Relaxed structures: amorphous Hf55Ta25Al20 oxide

A learned potential made each cell by melting and quenching, and DFT then relaxed it at 0 K.

A cell of the glass, with its volume free (Al6Hf18O65Ta8), relaxed in r2SCAN+rVV10:
97
Lattice="10.6124 0 0 0 10.6124 0 0 0 10.6124" pbc="T T T"
O 5.176 9.006 0.007
O 9.314 8.836 0.121
Hf 3.102 5.423 0.263
O 7.273 6.378 0.612
O 1.856 1.953 0.832
Hf 5.867 0.235 0.88
Ta 10.386 4.943 1.012
Ta 6.04 7.719 1.146
O 7.019 3.73 1.193
O 2.412 7.107 1.16
O 4.66 4.56 1.314
O 9.275 0.541 1.407
O 2.563 10.049 1.546
O 1.626 4.663 1.551
O 7.074 9.196 1.678
O 0.358 8.398 1.84
O 10.191 3.225 2.128
Hf 9.105 9.162 2.2
O 6.531 1.59 2.337
O 9.696 5.937 2.365
Hf 1.603 2.899 2.572
O 5.108 7.321 2.663
Al 1.745 7.749 2.664
O 4.901 10.354 2.71
Hf 8.699 1.899 2.76
Hf 5.617 3.484 2.853
O 3.574 3.22 3.168
Al 3.239 10.336 3.194
O 2.136 1.13 3.638
O 8.451 7.801 3.643
O 8.029 0.086 3.708
O 6.217 5.156 3.92
O 2.491 8.883 3.855
O 10.212 9.611 3.87
O 7.658 3.191 3.95
O 1.075 6.839 4.05
Al 9.861 6.669 4.115
Hf 6.043 0.45 4.316
O 10.099 1.831 4.283
O 1.556 3.717 4.549
O 5.273 2.341 4.591
Hf 5.703 7.103 4.557
Hf 0.702 0.197 4.868
O 9.463 5.071 4.934
O 6.294 8.975 4.865
O 3.925 0.242 5.099
Hf 3.274 2.487 5.157
O 3.916 6.748 5.202
Ta 7.586 4.525 5.297
Hf 8.458 9.316 5.287
Hf 2.282 7.714 5.598
Hf 10.604 3.263 5.662
O 9.815 7.712 5.718
O 7.181 6.429 5.904
O 7.088 0.45 6.093
O 1.328 1.763 6.229
O 1.71 9.686 6.315
O 9.859 10.522 6.272
O 6.104 4.105 6.466
O 8.637 3.415 6.635
O 3.302 4.084 6.806
O 1.253 6.496 6.947
O 4.23 1.847 7.048
Hf 3.613 10.475 7.101
O 3.565 8.36 7.207
Al 10.292 7.276 7.318
O 7.908 8.834 7.325
O 0.344 4.155 7.539
Al 7.413 7.168 7.51
Ta 5.295 3.21 7.878
Ta 2.117 4.969 7.941
Hf 7.192 0.075 8.046
O 8.948 6.304 7.99
Hf 0.424 10.494 7.968
O 5.208 9.905 8.225
O 5.915 7.202 8.345
O 6.528 1.988 8.407
Hf 9.036 4.331 8.444
O 0.189 8.541 8.399
O 2.32 0.584 8.501
O 9.224 0.583 8.638
O 7.09 4.521 8.93
O 3.052 6.404 8.917
Ta 4.325 8.052 8.983
O 4.664 4.137 9.431
O 2.024 4.183 9.603
O 2.697 8.95 9.771
O 0.533 10.457 10.127
O 7.351 0.147 10.169
O 9.466 3.908 10.279
O 0.261 6.274 10.292
Al 9.204 10.586 10.328
O 4.854 6.589 10.541
Hf 0.774 8.243 10.472
Ta 2.489 0.428 10.581
O 4.317 1.023 10.556
Ta 6.205 4.865 10.604

A cell of the glass, with its volume free (Al6Hf18O65Ta8), relaxed in r2SCAN+rVV10:
97
Lattice="10.6281 0 0 0 10.6281 0 0 0 10.6281" pbc="T T T"
Hf 1.734 0.609 0.223
O 6.331 0.928 0.245
Hf 9.307 5.516 0.297
O 6.272 3.551 0.365
O 3.844 8.109 0.522
Al 7.584 2.295 0.637
O 9.086 3.454 0.729
O 8.599 7.546 0.723
O 3.474 2.199 0.751
O 9.078 0.984 0.885
Al 2.11 6.04 1.034
O 1.095 9.471 0.951
O 0.883 2.279 1.149
O 0.415 5.813 1.214
Ta 9.325 9.613 1.304
Hf 5.174 4.794 1.628
O 3.019 4.659 1.677
Al 2.375 3.007 1.974
Ta 2.859 8.826 1.998
O 3.01 0.185 2.123
O 8.757 5.648 2.243
O 7.769 9.444 2.2
O 6.06 6.339 2.432
O 2.034 7.138 2.438
Hf 9.718 2.219 2.499
O 7.576 2.265 2.466
Hf 7.73 7.388 2.786
O 9.99 8.251 2.84
O 10.194 0.161 2.874
O 5.058 3.328 2.931
O 10.623 3.985 3.038
Hf 10.547 6.163 3.204
O 4.351 8.641 3.164
O 2.121 2.386 3.63
O 1.915 9.36 3.696
Ta 6.267 2.237 3.905
Hf 2.906 0.539 4.193
Ta 0.146 9.59 4.289
O 4.787 1.134 4.432
O 8.813 6.526 4.435
O 6.901 8.516 4.443
O 9.712 2.142 4.591
O 1.26 5.394 4.652
O 7.456 0.921 4.774
Hf 0.566 3.513 4.945
Hf 4.987 8.081 4.935
O 7.066 3.561 4.963
O 0.573 7.832 5.204
O 1.058 0.338 5.351
O 5.986 6.201 5.451
O 9.401 9.414 5.63
O 3.594 9.589 5.631
Al 1.791 6.665 5.715
O 3.528 6.712 5.679
Hf 7.898 5.544 5.928
Hf 7.49 9.876 5.907
O 9.576 4.295 5.956
Hf 8.425 2.497 6.219
O 4.208 3.825 6.299
Al 4.653 5.497 6.343
O 1.646 2.669 6.401
O 5.724 9.129 6.637
O 7.515 0.955 7.149
Hf 10.203 8.054 7.17
O 3.13 0.904 7.289
O 1.005 6.598 7.261
O 8.352 6.912 7.252
O 7.322 4.037 7.401
Hf 0.965 0.839 7.526
Ta 4.125 9.913 7.472
O 9.953 2.056 7.603
Ta 3.027 3.139 7.636
O 0.757 9.513 7.643
O 8.216 9.292 7.856
O 5.046 5.834 8.034
O 2.342 4.709 8.165
O 3.477 8.319 8.203
O 5.485 0.225 8.584
O 4.699 2.845 8.861
Al 1.017 5.842 8.854
Hf 7.488 0.302 9.027
O 1.801 2.197 9.036
Hf 6.235 4.442 9.04
O 10.08 7.084 9.181
Hf 8.031 7.732 9.287
O 8.07 2.198 9.462
O 10.586 4.506 9.478
Ta 4.325 7.176 9.538
O 6.005 8.008 9.49
O 0.184 0.566 9.569
Hf 10.154 2.538 9.707
O 7.632 5.687 9.718
O 3.397 0.016 9.86
O 2.301 6.454 9.977
Ta 4.661 1.412 10.141
O 8.509 9.605 10.166
O 4.847 5.533 10.414

A cell of the glass, with its volume free (Al8Hf18O68Ta8), relaxed in r2SCAN+rVV10:
102
Lattice="10.787 0 0 0 10.787 0 0 0 10.787" pbc="T T T"
Hf 7.368 1.68 0.043
Hf 3.092 2.254 0.083
O 4.906 6.273 0.365
Ta 9.399 4.273 0.526
O 1.251 7.872 0.619
O 1.343 1.034 0.66
O 0.109 3.227 0.658
Hf 6.539 7.598 0.691
O 8.425 0.237 0.849
O 3.929 0.591 0.775
O 7.756 3.397 1.247
O 5.488 9.371 1.308
O 6.102 1.644 1.599
Hf 3.57 5.198 1.68
O 7.158 6.096 1.814
O 8.153 8.463 1.781
O 2.859 3.075 1.949
O 2.166 9.703 1.947
O 9.74 4.76 2.365
O 1.58 5.89 2.358
O 3.794 7.145 2.46
Ta 2.093 7.835 2.475
Ta 8.545 10.085 2.505
Hf 5.002 0.2 2.613
Al 6.427 3.057 2.649
O 10.247 0.294 2.708
Hf 1.218 1.249 2.749
O 5.024 4.211 2.742
Hf 8.178 5.62 3.377
O 3.178 1.022 3.456
O 6.984 10.577 3.49
O 0.765 2.937 3.603
Hf 0.503 4.906 3.797
O 5.5 1.943 3.876
Hf 3.777 2.936 3.904
O 7.484 3.74 3.969
O 9.78 6.729 3.962
O 1.598 8.081 4.22
O 2.655 4.626 4.321
O 9.354 9.415 4.26
O 4.654 10.066 4.47
O 1.147 0.252 4.616
O 9.127 1.539 4.749
Al 10.194 0.118 4.818
O 7.347 6.514 4.966
O 9.67 4.446 5.205
Hf 2.982 0.069 5.501
Hf 9.008 7.786 5.498
Ta 8.306 2.946 5.585
Hf 6.357 10.535 5.578
O 0.954 5.863 5.707
O 4.744 4.91 5.788
O 3.39 2.192 5.898
Al 1.5 7.69 5.917
O 7.465 8.966 5.968
O 6.823 1.717 6.21
Ta 2.889 5.051 6.22
O 2.458 9.161 6.524
Hf 6.335 5.851 6.608
O 2.973 6.868 6.639
O 10.717 8.219 6.559
O 10.007 10.782 6.573
O 1.359 3.695 6.717
Al 10.614 4.635 6.793
O 7.384 4.176 6.939
O 4.597 10.655 6.912
O 5.495 7.748 7.114
O 1.73 0.654 7.303
O 9.555 3.136 7.264
O 8.212 6.858 7.439
Ta 2.38 2.312 7.69
O 6.927 10.518 7.705
O 3.331 4.347 8.024
Hf 3.82 8.498 7.951
Ta 10.655 9.77 7.951
Hf 5.725 1.263 8.092
O 10.627 5.771 8.238
Hf 7.133 8.588 8.205
Al 8.276 3.439 8.467
O 5.779 5.561 8.567
O 9.096 9.135 8.596
O 3.884 1.851 8.849
O 6.846 2.614 9.014
O 1.063 8.501 9.011
Al 8.986 6.341 9.084
O 3.196 6.94 9.105
O 1.49 2.544 9.387
O 5.513 8.708 9.511
O 0.165 0.108 9.566
O 8.388 4.765 9.582
Ta 4.264 5.329 9.552
O 3.276 9.767 9.652
Hf 1.138 6.556 9.829
O 5.967 0.484 9.948
O 9.194 2.41 9.916
O 7.741 7.409 9.907
Al 0.09 1.808 10.278
Al 4.833 10.064 10.556
O 4.419 3.781 10.727
O 2.394 5.234 10.701
O 10.123 6.044 10.688
Hf 1.597 9.795 10.703

A cell of the glass, with its volume free (Al6Hf18O65Ta8), relaxed in r2SCAN+rVV10:
97
Lattice="10.5961 0 0 0 10.5961 0 0 0 10.5961" pbc="T T T"
O 3.685 4.552 0.044
Al 6.512 0.673 0.11
O 9.858 0.163 0.263
O 1.15 2.621 0.595
O 1.082 5.598 0.576
Hf 3.739 9.021 0.842
O 3.96 1.925 0.943
O 6.276 3.605 0.987
Ta 6.091 6.633 0.971
O 7.546 7.907 1.068
O 5.366 10.28 1.09
O 2.176 10.358 1.311
O 10.018 8.272 1.412
Ta 4.439 3.644 1.464
O 7.484 0.763 1.773
O 9.662 2.814 1.957
Hf 0.803 4.161 2.005
O 4.767 5.676 2.154
O 7.256 5.725 2.291
O 5.156 8.161 2.278
O 2.542 8.002 2.406
Hf 0.755 9.371 2.409
O 2.73 3.892 2.495
Hf 8.812 7.098 2.726
O 9.97 5.401 2.823
Hf 6.352 9.89 2.846
O 10.145 0.354 3.11
Ta 8.627 1.656 3.098
Ta 3.908 7.165 3.527
O 4.945 3.463 3.575
O 7.801 3.414 3.738
O 10.421 7.991 3.765
O 7.591 8.435 3.778
O 4.771 10.533 3.798
Ta 6.358 4.735 3.973
O 2.097 1.491 4.122
O 0.931 3.913 4.114
O 7.361 0.609 4.204
O 5.744 6.614 4.231
Hf 2.912 3.325 4.489
O 3.38 5.606 4.539
O 1.407 9.787 4.467
O 8.2 5.886 4.635
O 9.636 2.159 4.729
Hf 9.602 4.289 4.654
Al 0.395 0.896 4.781
O 3.671 8.373 4.896
Hf 3.295 10.572 5.012
Hf 7.024 7.373 5.599
Ta 0.385 8.306 5.563
O 1.5 6.85 5.824
O 9.776 10.292 5.767
O 3.865 1.848 5.926
O 6.226 4.589 5.857
Hf 7.749 0.193 6.098
O 9.365 7.596 6.232
O 2.55 4.195 6.357
O 6.803 9.167 6.374
O 0.938 1.529 6.459
Ta 3.257 6.071 6.527
O 10.1 4.279 6.553
O 5.056 6.762 6.582
O 6.237 1.415 6.882
O 1.157 9.316 7.034
O 3.759 10.137 7.063
Hf 0.99 3.417 7.468
O 7.452 6.722 7.567
Ta 4.395 1.218 7.699
O 8.586 1.157 7.694
Hf 10.47 0.326 7.767
Hf 6.022 5.345 7.856
Al 8.973 7.519 7.932
O 2.711 7.211 7.979
O 4.022 5.162 8.189
Al 7.161 1.946 8.385
O 9.372 9.192 8.373
O 6.994 3.702 8.459
Hf 2.5 9.144 8.543
O 2.986 2.151 8.58
O 0.057 2.211 8.8
O 1.119 5.039 8.755
O 5.633 1.392 9.241
O 1.272 10.582 9.21
O 9.547 6.948 9.476
O 3.751 10.243 9.694
Hf 2.73 6.077 9.787
Al 10.396 5.488 9.91
O 7.323 9.955 9.913
O 6.622 5.657 9.999
O 7.784 2.078 10.153
Al 7.412 3.967 10.242
O 9.206 4.255 10.321
O 2.207 8.071 10.251
Hf 2.437 1.255 10.438
Hf 8.937 9.045 10.372
O 4.536 7.259 10.519
Hf 9.795 2.11 10.593
